Relaxed surfaces of Ti3Ru3AsP2 (Pnma)

Miller indices refer to the conventional cell with roughly a = 6.2 Å, b = 11.3 Å, c = 7.2 Å. A slab's termination, or an adsorbate's site, needn't be the most stable one. Unless it was free, the lattice is the bulk crystal's, which may come from another functional.

A (011) slab (8 As, 16 P, 24 Ru and 24 Ti atoms), relaxed in r2SCAN+rVV10:
72
Lattice="6.1862 0 0 0 13.449 0 0 0 25.604" pbc="T T F"
As 1.654 6.593 7.289
As 1.439 13.317 7.289
Ti 2.859 4.186 7.568
Ti 0.235 10.91 7.568
Ru 0.992 2.341 7.808
Ru 2.101 9.066 7.808
P 4.779 2.606 7.903
P 4.501 9.33 7.903
Ru 5.148 0.246 7.975
Ru 4.131 6.971 7.975
Ti 5.928 4.912 8.276
Ti 3.351 11.636 8.276
Ti 2.9 1.222 9.224
Ti 0.193 7.947 9.224
P 1.583 3.619 9.629
Ru 2.165 5.884 9.645
P 1.511 10.344 9.629
Ru 0.928 12.609 9.645
Ru 4.005 3.794 9.881
Ru 5.274 10.518 9.881
P 4.511 6.109 10.024
P 4.769 12.834 10.024
Ti 5.994 1.776 10.128
Ti 3.285 8.501 10.128
Ti 0.123 4.783 11.318
Ti 2.97 11.507 11.318
P 1.675 0.31 11.52
P 1.418 7.034 11.52
Ru 2.107 2.558 11.569
Ru 0.986 9.282 11.569
Ru 4.052 0.506 11.919
Ru 5.228 7.231 11.919
As 4.541 2.891 12.085
As 4.738 9.615 12.085
Ti 3.271 5.284 12.189
Ti 6.008 12.008 12.189
Ti 0.178 1.441 13.415
Ti 2.915 8.165 13.415
As 1.448 3.834 13.519
As 1.645 10.558 13.519
Ru 0.959 6.218 13.685
Ru 2.134 12.943 13.685
Ru 5.201 4.167 14.035
Ru 4.079 10.891 14.035
P 4.768 6.415 14.084
P 4.511 13.139 14.084
Ti 3.216 1.942 14.286
Ti 6.063 8.666 14.286
Ti 2.901 4.948 15.476
Ti 0.192 11.673 15.476
P 1.418 0.615 15.58
P 1.675 7.34 15.58
Ru 0.912 2.931 15.723
Ru 2.181 9.655 15.723
Ru 5.258 0.84 15.959
P 4.676 3.105 15.975
Ru 4.021 7.565 15.959
P 4.604 9.83 15.975
Ti 5.993 5.502 16.38
Ti 3.286 12.227 16.38
Ti 2.835 1.813 17.328
Ti 0.258 8.537 17.328
Ru 2.055 6.478 17.629
Ru 1.038 13.203 17.629
P 1.685 4.119 17.701
P 1.408 10.843 17.701
Ru 4.085 4.383 17.796
Ru 5.194 11.108 17.796
Ti 5.952 2.539 18.036
Ti 3.328 9.263 18.036
As 4.747 0.132 18.315
As 4.532 6.856 18.315

A (121) slab (12 As, 24 P, 36 Ru and 36 Ti atoms), relaxed in r2SCAN+rVV10:
108
Lattice="9.469 0 0 -1.3859 14.7385 0 0 0 25.119" pbc="T T F"
As 6.317 7.982 7.434
P 7.03 12.904 7.458
Ru 0.738 3.086 7.68
Ru 7.087 5.559 7.701
P 0.324 10.08 7.837
Ti 7.282 10.37 7.823
P -0.244 5.112 7.909
Ti 0.44 0.308 7.986
Ti 7.756 2.783 8.019
Ti -0.588 7.733 8.1
Ru -0.295 12.308 8.052
Ru 7.261 0.02 8.212
As 2.919 6.982 8.438
Ru 5.183 11.871 8.592
P 2.482 1.91 8.706
Ru 1.474 14.39 8.699
Ti 3.232 4.38 8.945
P 5.742 4.092 8.963
Ti 4.507 9.191 9.009
Ti 2.223 11.5 9.046
As 3.752 13.798 9.028
Ti 4.914 1.767 9.182
Ru 5.129 6.375 9.223
Ru 1.667 8.856 9.352
Ru 0.94 6.07 9.62
P 8.31 1.07 9.898
Ru 7.056 8.341 9.856
Ti 0.467 3.222 10.015
Ti 7.688 5.624 10.149
P 6.382 10.598 10.095
Ti 7.209 13.138 10.051
Ti -0.529 10.406 10.216
As 0.33 12.964 10.275
Ru 0.982 0.574 10.497
Ru 7.049 2.87 10.575
P -0.248 7.788 10.626
Ru 6.428 0.119 10.919
Ru 2.975 2.423 11.029
P 2.981 9.896 11.01
Ti 3.171 7.27 11.213
Ti 4.467 12.13 11.236
As 2.266 4.789 11.278
Ti 4.911 4.551 11.421
P 5.766 7.026 11.399
Ti 2.258 14.519 11.377
Ru 5.107 9.284 11.608
P 5.131 1.898 11.777
Ru 1.743 11.677 11.76
Ru 1.154 8.923 12.083
Ru 6.942 11.389 12.139
As 8.404 4.041 12.21
Ti 8.615 1.307 12.442
P 6.303 13.607 12.459
Ti 0.388 6.258 12.566
Ti 7.695 8.481 12.553
P 1.78 1.132 12.66
Ti -0.532 13.432 12.677
As -0.321 10.698 12.909
Ru 1.141 3.35 12.98
Ru 6.929 5.816 13.036
P 2.952 12.841 13.342
Ru 6.34 3.061 13.359
Ru 2.976 5.454 13.511
Ti 5.825 0.22 13.742
P 2.317 7.712 13.72
Ti 3.172 10.188 13.698
As 5.817 9.95 13.841
Ti 3.616 2.608 13.883
Ti 4.912 7.468 13.906
P 5.102 4.842 14.109
Ru 5.108 12.315 14.09
Ru 1.655 14.62 14.2
P 8.331 6.95 14.493
Ru 1.034 11.868 14.544
Ru 7.101 14.165 14.622
As 7.753 1.775 14.844
Ti 8.612 4.332 14.903
P 1.701 4.141 15.024
Ti 0.395 9.115 14.97
Ti 0.874 1.6 15.068
Ti 7.616 11.517 15.104
P -0.227 13.669 15.221
Ru 1.027 6.398 15.263
Ru 7.143 8.668 15.499
Ru 6.416 5.883 15.767
Ru 2.954 8.363 15.896
Ti 3.169 12.971 15.937
As 4.331 0.941 16.091
Ti 5.86 3.239 16.073
Ti 3.576 5.548 16.11
Ti 4.851 10.359 16.174
P 2.341 10.647 16.156
Ru 6.609 0.348 16.42
P 5.601 12.828 16.413
Ru 2.9 2.867 16.527
As 5.164 7.757 16.681
Ru 0.822 14.719 16.907
Ti 8.671 7.006 17.019
Ru 8.378 2.43 17.067
Ti 0.327 11.956 17.1
Ti 7.643 14.431 17.133
P 8.327 9.627 17.21
Ti 0.801 4.369 17.296
P 7.759 4.659 17.282
Ru 0.996 9.18 17.418
Ru 7.345 11.653 17.439
P 1.053 1.834 17.661
As 1.766 6.757 17.685

A (100) slab (8 As, 16 P, 24 Ru and 24 Ti atoms), relaxed in r2SCAN+rVV10:
72
Lattice="7.1689 0 0 0 11.3791 0 0 0 27.3371" pbc="T T F"
As 3.164 8.522 6.742
Ti 5.672 8.522 7.52
Ti 1.383 6.981 8.035
Ti 1.383 10.063 8.035
Ru 3.986 7.033 8.619
Ru 3.986 10.011 8.619
P 2.769 0.644 8.826
Ru 3.531 2.833 8.793
P 2.769 5.021 8.826
As 6.046 2.833 9.032
P 6.259 6.523 9.016
P 6.259 10.521 9.016
Ru 0.53 0.948 9.532
Ru 0.53 4.717 9.532
Ru 0.425 8.522 9.54
Ti 4.859 0.796 10.338
Ti 4.859 4.87 10.338
Ti 4.954 8.522 10.45
Ti 2.363 2.833 10.746
Ti 2.361 6.633 10.772
Ti 2.361 10.411 10.772
Ru 6.811 2.833 11.433
Ru 6.734 6.539 11.436
Ru 6.734 10.505 11.436
P 0.905 0.959 11.928
P 0.905 4.706 11.928
As 0.922 8.522 12.003
As 4.574 2.833 12.221
P 4.547 6.605 12.232
P 4.547 10.439 12.232
Ru 3.299 8.522 12.623
Ru 3.135 0.906 12.673
Ru 3.135 4.76 12.673
Ti 5.956 0.863 13.476
Ti 5.956 4.802 13.476
Ti 5.932 8.522 13.485
Ti 1.294 2.833 13.766
Ti 1.271 6.553 13.775
Ti 1.271 10.492 13.775
Ru 3.928 2.833 14.628
Ru 4.092 6.595 14.578
Ru 4.092 10.449 14.578
P 2.68 0.915 15.018
P 2.68 4.75 15.018
As 2.652 8.522 15.03
As 6.305 2.833 15.247
P 6.322 6.649 15.323
P 6.322 10.395 15.323
Ru 0.493 0.85 15.815
Ru 0.493 4.816 15.815
Ru 0.416 8.522 15.817
Ti 4.866 0.944 16.478
Ti 4.866 4.722 16.478
Ti 4.864 8.522 16.504
Ti 2.273 2.833 16.801
Ti 2.368 6.485 16.913
Ti 2.368 10.559 16.913
Ru 6.801 2.833 17.71
Ru 6.697 6.637 17.719
Ru 6.697 10.407 17.719
P 0.968 0.834 18.235
P 0.968 4.831 18.235
As 1.181 8.522 18.219
P 4.458 6.334 18.425
P 4.458 10.71 18.425
Ru 3.696 8.522 18.458
Ru 3.241 1.344 18.632
Ru 3.241 4.322 18.632
Ti 5.844 1.291 19.216
Ti 5.844 4.374 19.216
Ti 1.555 2.833 19.73
As 4.063 2.833 20.508

A (110) slab (8 As, 16 P, 24 Ru and 24 Ti atoms), relaxed in r2SCAN+rVV10 with the first 28 atoms held:
72
Lattice="7.1689 0 0 0 12.952 0 0 0 26.0071" pbc="T T F"
Ru 3.108 7.609 10.942
Ti 1.291 5.391 10.961
P 2.691 3.099 11.185
P 4.478 9.457 11.401
Ti 5.884 7.258 11.622
Ru 3.91 4.985 11.707
Ru 0.477 2.724 11.806
Ti 2.299 0.611 11.936
As 0.911 11.23 12.133
As 6.258 4.677 12.275
Ti 4.87 2.344 12.471
Ru 6.692 0.231 12.601
Ru 3.259 10.921 12.7
Ti 1.285 8.649 12.785
P 2.691 6.449 13.006
P 4.478 12.808 13.222
Ti 5.878 10.516 13.446
Ru 4.061 8.298 13.465
Ti 2.293 3.913 13.679
Ru 0.477 6.132 13.659
P 0.893 1.621 13.902
P 6.276 7.98 14.118
Ti 4.87 5.78 14.34
Ru 6.844 3.508 14.425
Ru 3.108 1.246 14.524
Ti 1.285 12.086 14.653
As 2.674 9.753 14.85
As 4.495 3.199 14.992
P 2.745 9.158 7.576
Ti 1.327 11.285 7.689
Ru 3.896 11.15 8.169
Ru 0.482 9.041 8.324
Ti 5.328 0.304 8.355
P 0.821 4.564 8.472
Ti 2.192 6.894 8.478
P 6.133 10.799 8.573
Ti 4.884 8.652 8.941
Ru 6.86 6.488 9.092
Ru 3.005 4.232 9.195
Ti 1.239 2.234 9.321
As 2.667 12.923 9.279
As 4.486 6.134 9.365
Ru 0.259 12.435 9.718
Ru 4.127 1.817 9.842
Ti 5.818 3.877 9.773
Ti 2.295 10.166 10.075
P 0.854 7.982 10.403
P 6.293 1.386 10.495
Ru 6.644 9.879 10.713
Ti 4.818 12.026 10.764
Ti 5.893 0.886 15.249
Ru 4.071 11.724 15.315
Ru 0.406 9.362 15.436
Ti 2.334 7.073 15.529
P 0.897 4.942 15.854
P 6.297 11.232 15.884
Ti 4.84 8.999 16.142
Ru 6.697 6.839 16.211
Ti 1.367 2.369 16.337
Ru 3.139 4.564 16.337
P 2.671 0.177 16.734
Ti 5.903 4.151 16.91
P 4.496 6.347 16.869
Ru 4.059 1.997 17.028
Ru 0.409 12.648 17.129
Ti 2.257 10.678 17.305
As 1.095 8.279 17.599
Ti 4.909 12.399 17.716
As 6.38 1.76 17.872
Ru 3.561 8.219 17.91
Ru 6.479 10.072 17.858
P 4.338 10.246 18.716

A (120) slab (12 As, 24 P, 36 Ru and 36 Ti atoms), relaxed in r2SCAN+rVV10 with the first 42 atoms held:
108
Lattice="7.1689 0 0 0 16.8095 0 0 0 28.0913" pbc="T T F"
As 6.258 5.281 11.647
Ti 5.884 7.934 11.864
Ru 6.692 10.599 11.851
Ru 0.325 13.33 11.975
Ti 1.285 16.076 12.106
P 0.893 1.864 12.2
P 4.478 10.088 12.366
Ti 4.875 12.705 12.55
Ru 4.061 15.502 12.612
Ru 3.108 1.308 12.667
Ti 2.293 4.105 12.729
P 2.691 6.722 12.913
P 6.276 14.946 13.079
Ti 5.884 0.733 13.173
Ru 6.844 3.48 13.304
Ru 0.477 6.21 13.428
Ti 1.285 8.875 13.414
As 0.911 11.528 13.632
As 4.495 3.005 13.741
Ru 4.061 8.323 13.945
Ti 4.87 5.658 13.958
Ru 3.259 11.053 14.069
Ti 2.299 13.8 14.2
P 2.691 16.396 14.294
P 6.276 7.811 14.46
Ti 5.878 10.428 14.644
Ru 6.692 13.225 14.706
Ti 1.291 1.828 14.823
Ru 0.477 15.841 14.76
P 0.893 4.445 15.007
P 4.478 12.669 15.173
Ti 4.87 15.266 15.267
Ru 3.91 1.203 15.398
Ru 3.108 3.934 15.522
Ti 2.299 6.598 15.508
As 2.674 9.252 15.725
As 6.258 0.728 15.835
Ru 6.692 6.046 16.039
Ti 5.884 3.381 16.052
Ru 0.325 8.776 16.163
Ti 1.285 11.523 16.294
P 0.893 14.12 16.387
As 2.755 1.711 7.243
Ru 0.412 1.255 8.022
Ti 1.398 3.88 8.059
P 0.9 6.434 8.058
Ti 4.933 0.807 8.536
Ru 4.044 3.318 8.599
P 6.337 2.988 8.68
Ru 3.068 5.877 8.662
P 2.744 11.214 8.724
Ti 2.238 8.698 8.776
Ti 5.891 5.43 9.06
Ru 6.908 8.127 9.151
As 0.759 15.874 9.166
Ru 0.512 10.76 9.344
As 4.547 7.678 9.35
Ti 1.369 13.358 9.417
Ti 4.934 10.256 9.812
Ru 4.012 12.859 9.818
Ti 2.201 1.311 9.874
Ru 3.177 15.591 9.918
P 2.659 4.148 10.208
P 6.26 12.414 10.182
Ti 5.774 14.986 10.52
Ru 6.72 0.833 10.551
Ru 0.468 3.536 10.593
Ti 1.292 6.379 10.646
P 0.873 8.967 10.919
P 4.433 0.406 10.979
Ti 4.914 2.955 10.969
Ru 3.925 5.768 11.234
Ru 3.135 8.468 11.3
Ti 2.301 11.127 11.291
As 2.686 13.805 11.599
P 4.452 5.551 16.475
Ti 4.873 8.154 16.743
Ru 4.061 10.953 16.807
Ru 3.055 13.512 16.832
Ti 2.241 16.404 16.972
P 2.727 2.166 17.09
P 6.266 10.39 17.193
Ti 5.85 13.039 17.461
Ru 6.827 15.757 17.485
Ti 1.328 4.296 17.58
Ru 0.505 1.722 17.658
As 4.437 15.291 17.787
As 0.933 6.909 17.988
Ru 4.018 3.82 18.12
Ti 4.917 1.198 18.189
Ru 3.307 6.474 18.215
Ti 2.255 9.215 18.322
Ti 5.804 5.875 18.61
P 2.651 11.743 18.618
P 6.293 3.368 18.744
Ru 6.628 8.697 18.746
Ru 0.379 11.306 18.829
Ti 1.359 13.99 18.931
P 4.441 8.178 19.327
Ti 4.881 10.731 19.298
P 0.853 16.6 19.309
Ru 4.044 13.432 19.384
Ti 2.414 1.818 19.533
Ru 3.086 16.045 19.6
Ti 5.77 15.526 19.988
Ru 6.61 1.38 20.098
As 6.327 12.947 20.208
P 4.426 0.806 20.69

A (101) slab (12 As, 24 P, 36 Ru and 36 Ti atoms), relaxed in r2SCAN+rVV10:
108
Lattice="9.469 0 0 0 11.3791 0 0 0 27.4764" pbc="T T F"
As 2.344 2.845 7.079
P 2.271 6.637 7.262
P 2.271 10.432 7.262
Ti 0.469 0.895 7.731
Ti 0.469 4.794 7.731
Ti 0.439 8.534 7.719
Ti 4.92 2.845 7.853
Ti 4.814 6.562 7.915
Ti 4.814 10.506 7.915
Ru 6.951 0.774 8.082
As 8.197 2.845 8.126
Ru 6.951 4.915 8.082
Ru 7.144 8.534 8.121
Ru 2.923 8.534 8.528
Ru 3.026 0.933 8.606
Ru 3.026 4.756 8.606
P 8.331 6.66 8.599
P 8.331 10.409 8.599
Ru 1.045 2.845 9.287
Ru 1.065 6.605 9.363
Ru 1.065 10.464 9.363
P 5.17 0.933 9.643
P 5.17 4.756 9.643
As 5.107 8.534 9.631
Ru 6.447 2.845 9.924
Ru 6.556 6.634 10.129
Ru 6.556 10.434 10.129
Ti 8.601 0.96 10.403
Ti 8.601 4.73 10.403
Ti 8.583 8.534 10.515
Ti 3.63 2.845 10.641
P 1.744 0.979 10.678
P 1.744 4.711 10.678
Ti 3.64 6.555 10.734
Ti 3.64 10.514 10.734
As 1.775 8.534 10.775
As 7.72 2.845 12.011
Ti 5.815 0.891 12.11
Ti 5.815 4.799 12.11
P 7.717 6.627 12.114
P 7.717 10.442 12.114
Ti 5.802 8.534 12.173
Ti 0.9 2.845 12.261
Ti 0.88 6.576 12.329
Ti 0.88 10.493 12.329
Ru 2.963 0.902 12.701
Ru 2.963 4.787 12.701
Ru 3.111 8.534 12.805
As 4.357 2.845 13.219
Ru 8.42 0.91 13.317
Ru 8.42 4.78 13.317
P 4.326 6.63 13.279
Ru 8.337 8.534 13.254
P 4.326 10.439 13.279
P 1.102 0.94 14.197
Ru 6.56 2.845 14.223
P 1.102 4.749 14.197
Ru 6.476 6.599 14.16
Ru 6.476 10.469 14.16
As 1.071 8.534 14.257
Ru 2.316 2.845 14.671
Ru 2.465 6.592 14.775
Ru 2.465 10.477 14.775
Ti 4.548 0.886 15.148
Ti 4.548 4.803 15.148
Ti 4.528 8.534 15.216
Ti 9.095 2.845 15.303
P 7.179 0.937 15.363
P 7.179 4.752 15.363
Ti 9.082 6.58 15.366
Ti 9.082 10.488 15.366
As 7.176 8.534 15.465
Ti 1.788 0.865 16.742
As 3.652 2.845 16.702
Ti 1.788 4.824 16.742
P 3.683 6.668 16.798
Ti 1.797 8.534 16.836
P 3.683 10.401 16.798
Ti 6.314 2.845 16.962
Ti 6.295 6.649 17.073
Ti 6.295 10.419 17.073
Ru 8.34 0.945 17.347
Ru 8.34 4.745 17.347
Ru 8.449 8.534 17.553
As 0.321 2.845 17.846
P 0.257 6.623 17.834
P 0.257 10.446 17.834
Ru 4.362 0.915 18.114
Ru 4.362 4.775 18.114
Ru 4.382 8.534 18.189
P 6.566 0.97 18.878
Ru 2.504 2.845 18.948
P 6.566 4.719 18.878
Ru 2.401 6.623 18.87
Ru 2.401 10.446 18.87
Ru 7.752 2.845 19.356
Ru 7.945 6.464 19.395
As 6.7 8.534 19.35
Ru 7.945 10.605 19.395
Ti 0.614 0.873 19.561
Ti 0.614 4.817 19.561
Ti 0.507 8.534 19.624
Ti 4.959 6.585 19.745
Ti 4.959 10.484 19.745
Ti 4.988 2.845 19.757
P 3.157 0.947 20.214
P 3.157 4.742 20.214
As 3.084 8.534 20.397

A (111) slab (12 As, 24 P, 36 Ru and 36 Ti atoms), relaxed in r2SCAN+rVV10:
108
Lattice="9.469 0 0 4.0415 12.3052 0 0 0 28.484" pbc="T T F"
Ti 4.508 10.986 7.7
P 2.22 0.705 7.816
P 2.957 8.856 7.772
Ru 11.308 10.801 7.993
Ti 4.792 0.528 8.519
Ru 6.937 10.866 8.542
Ru 5.116 8.649 8.564
Ti 3.269 6.654 8.899
P 8.247 0.187 9.04
Ti 9.933 2.249 9.011
P 5.73 6.42 8.973
As 9.162 10.233 9.012
As 2.318 4.263 9.136
Ru 10.589 8.291 9.195
Ru 7.002 1.995 9.363
Ti 7.614 8.155 9.734
Ru 3.053 1.915 9.798
Ru 5.01 12.298 9.802
Ti 4.898 4.164 9.852
Ti 12.628 10.066 10.199
As 8.305 3.826 10.28
Ti 9.938 6.028 10.311
As 5.765 9.966 10.481
Ru 10.435 11.842 10.486
P 5.176 1.588 10.776
Ru 7.116 5.841 10.788
P 11.834 7.611 11.003
Ti 7.66 11.755 11.074
Ti 4.91 7.498 11.158
Ru 10.562 3.358 11.28
Ru 3.009 5.368 11.373
Ti 8.567 1.16 11.495
Ti 9.897 9.421 11.658
P 1.744 1.159 11.762
Ru 6.414 3.226 11.81
P 8.423 7.237 12.106
P 5.17 5.111 12.261
Ru 7.203 9.176 12.274
Ti 3.642 2.879 12.441
P 11.748 11.19 12.355
Ti 4.888 11.135 12.588
Ru 12.364 8.977 12.729
Ru 10.552 6.798 12.834
Ti 8.636 4.727 12.925
Ti 5.81 0.558 13.063
P 1.739 4.602 13.259
Ru 6.552 6.64 13.365
P 8.376 10.736 13.477
Ru 2.965 0.336 13.607
As 7.71 2.39 13.697
As 5.117 8.588 13.652
Ti 0.877 2.265 13.936
Ti 3.648 6.344 13.929
Ru 8.415 0.107 14.203
Ru 10.522 10.416 14.281
Ti 8.592 8.258 14.548
Ti 5.821 4.178 14.555
As 4.352 1.935 14.832
As 11.228 8.133 14.787
Ru 6.504 10.187 14.877
P 5.135 12.091 15.007
Ru 2.917 3.882 15.119
P 7.73 5.921 15.225
Ti 3.659 9.964 15.421
Ru 8.386 3.724 15.65
Ti 10.302 5.796 15.559
Ru 6.574 1.545 15.755
Ti 8.622 11.693 15.896
Ti 5.827 7.643 16.043
P 11.231 11.638 16.129
Ru 2.266 1.346 16.21
P 4.299 5.411 16.223
P 10.515 3.285 16.378
Ru 3.055 7.297 16.674
P 7.725 9.363 16.722
Ti 9.041 1.101 16.826
Ti 10.371 9.362 16.989
Ru 6.46 5.154 17.111
Ru 8.376 7.165 17.204
Ti 4.558 3.025 17.326
Ti 5.85 11.073 17.41
P 7.104 2.912 17.481
Ru 2.353 4.681 17.696
P 4.293 8.934 17.708
As 3.704 0.557 18.003
Ru 12.544 10.986 17.998
Ti 9 4.495 18.173
As 10.633 6.696 18.204
Ti 6.31 0.457 18.285
Ti 4.571 6.359 18.632
Ru 6.416 8.607 18.686
Ru 8.501 10.53 18.682
Ti 1.855 2.367 18.75
Ru 11.936 8.528 19.121
Ru 8.349 2.232 19.289
As 7.151 6.26 19.348
P 10.691 10.336 19.444
As 0.307 0.29 19.472
P 3.739 4.103 19.511
Ti 9.005 8.274 19.473
Ti 6.2 3.869 19.585
Ru 4.353 1.874 19.92
Ru 6.573 11.962 19.942
Ti 4.677 9.995 19.965
Ru 11.672 12.027 20.491
P 6.512 1.667 20.712
P 7.249 9.818 20.668
Ti 9.002 11.842 20.784
